Relaxed structures: P21/c HfO2(10-1) on P63/mmc BN(0001)

2 cells of HfO2(10-1) on 12 of BN(0001), with [010] along [11-20]; the film is strained by −3.0% and −3.2% in the plane and +3.9% along its normal. The learned potential PET-MAD placed the film on the substrate, for up to three pairs of terminations. DFT then relaxed up to 6 Å on each side of the interface, with the rest of the substrate held and the rest of the film rigid, and the same atoms of each slab alone.

The strained slab of P21/c HfO2(10-1) alone (40 Hf and 80 O atoms), relaxed in r2SCAN+rVV10:
120
Lattice="-5.0046 0 0 0 -13.0023 0 0 0 33.6" pbc="T T F"
O -4.858 -7.715 6.538
O -4.858 -1.214 6.538
O -4.205 -11.294 7.433
Hf -0.258 -9.443 7.446
O -4.205 -4.793 7.433
Hf -0.258 -2.942 7.446
O -1.645 -11.042 7.647
O -1.645 -4.541 7.647
Hf -0.511 -12.815 7.831
Hf -0.511 -6.314 7.831
O -1.579 -8.139 8.265
O -1.579 -1.638 8.265
O -3.984 -9.218 8.898
O -3.984 -2.717 8.898
Hf -3.083 -11.126 9.191
Hf -3.083 -4.625 9.191
O -4.158 -6.54 9.386
O -4.158 -0.039 9.386
O -1.667 -12.606 9.784
O -1.667 -6.105 9.784
Hf -2.687 -7.983 9.948
Hf -2.687 -1.481 9.948
O -1.893 -9.846 10.343
O -1.893 -3.345 10.343
O -4.416 -10.951 10.831
O -4.416 -4.45 10.831
Hf -0.175 -12.775 11.372
Hf -0.175 -6.274 11.372
O -4.167 -8.196 11.522
O -4.167 -1.694 11.522
O -1.631 -7.777 11.816
O -1.631 -1.276 11.816
Hf -0.596 -9.691 11.931
Hf -0.596 -3.19 11.931
O -1.303 -11.543 12.527
O -1.303 -5.042 12.527
O -3.804 -12.6 12.865
O -3.804 -6.099 12.865
Hf -3.115 -7.976 13.426
Hf -3.115 -1.475 13.426
O -4.133 -9.894 13.574
O -4.133 -3.393 13.574
O -1.658 -9.437 13.87
O -1.658 -2.936 13.87
Hf -2.675 -11.354 14.018
Hf -2.675 -4.853 14.018
O -1.986 -6.73 14.58
O -1.986 -0.229 14.58
O -4.486 -7.788 14.918
O -4.486 -1.287 14.918
Hf -0.172 -9.666 15.479
Hf -0.172 -3.165 15.479
O -4.159 -11.585 15.627
O -4.159 -5.084 15.627
O -1.629 -11.126 15.922
O -1.629 -4.625 15.922
Hf -0.613 -6.545 16.069
Hf -0.613 -0.043 16.069
O -1.303 -8.422 16.632
O -1.303 -1.921 16.632
O -3.804 -9.48 16.97
O -3.804 -2.979 16.97
Hf -3.115 -11.357 17.53
Hf -3.115 -4.856 17.53
O -4.133 -6.773 17.679
O -4.133 -0.272 17.679
O -1.658 -12.817 17.974
O -1.658 -6.316 17.974
Hf -2.675 -8.234 18.123
Hf -2.675 -1.733 18.123
O -1.986 -10.111 18.684
O -1.986 -3.61 18.684
O -4.486 -11.169 19.023
O -4.486 -4.668 19.023
Hf -0.172 -6.545 19.583
Hf -0.172 -0.044 19.583
O -4.159 -8.465 19.732
O -4.159 -1.964 19.732
O -1.629 -8.006 20.027
O -1.629 -1.505 20.027
Hf -0.613 -9.925 20.174
Hf -0.613 -3.424 20.174
O -1.303 -11.803 20.736
O -1.303 -5.302 20.736
O -3.804 -12.86 21.074
O -3.804 -6.359 21.074
Hf -3.098 -8.207 21.669
Hf -3.098 -1.706 21.669
O -4.136 -10.121 21.789
O -4.136 -3.62 21.789
O -1.664 -9.706 22.078
O -1.664 -3.205 22.078
Hf -2.677 -11.623 22.235
Hf -2.677 -5.122 22.235
O -1.911 -6.944 22.771
O -1.911 -0.443 22.771
O -4.393 -8.054 23.263
O -4.393 -1.553 23.263
Hf -0.185 -9.915 23.656
Hf -0.185 -3.413 23.656
O -4.168 -11.793 23.82
O -4.168 -5.292 23.82
O -1.659 -11.358 24.218
O -1.659 -4.857 24.218
Hf -0.579 -6.771 24.412
Hf -0.579 -0.27 24.412
O -1.481 -8.672 24.704
O -1.481 -2.171 24.704
O -4.102 -9.767 25.355
O -4.102 -3.266 25.355
Hf -3.018 -11.588 25.77
Hf -3.018 -5.087 25.77
O -4.148 -6.858 25.96
O -4.148 -0.357 25.96
Hf -2.765 -8.454 26.147
Hf -2.765 -1.953 26.147
O -1.702 -6.603 26.177
O -1.702 -0.102 26.177
O -2.36 -10.18 27.064
O -2.36 -3.679 27.064
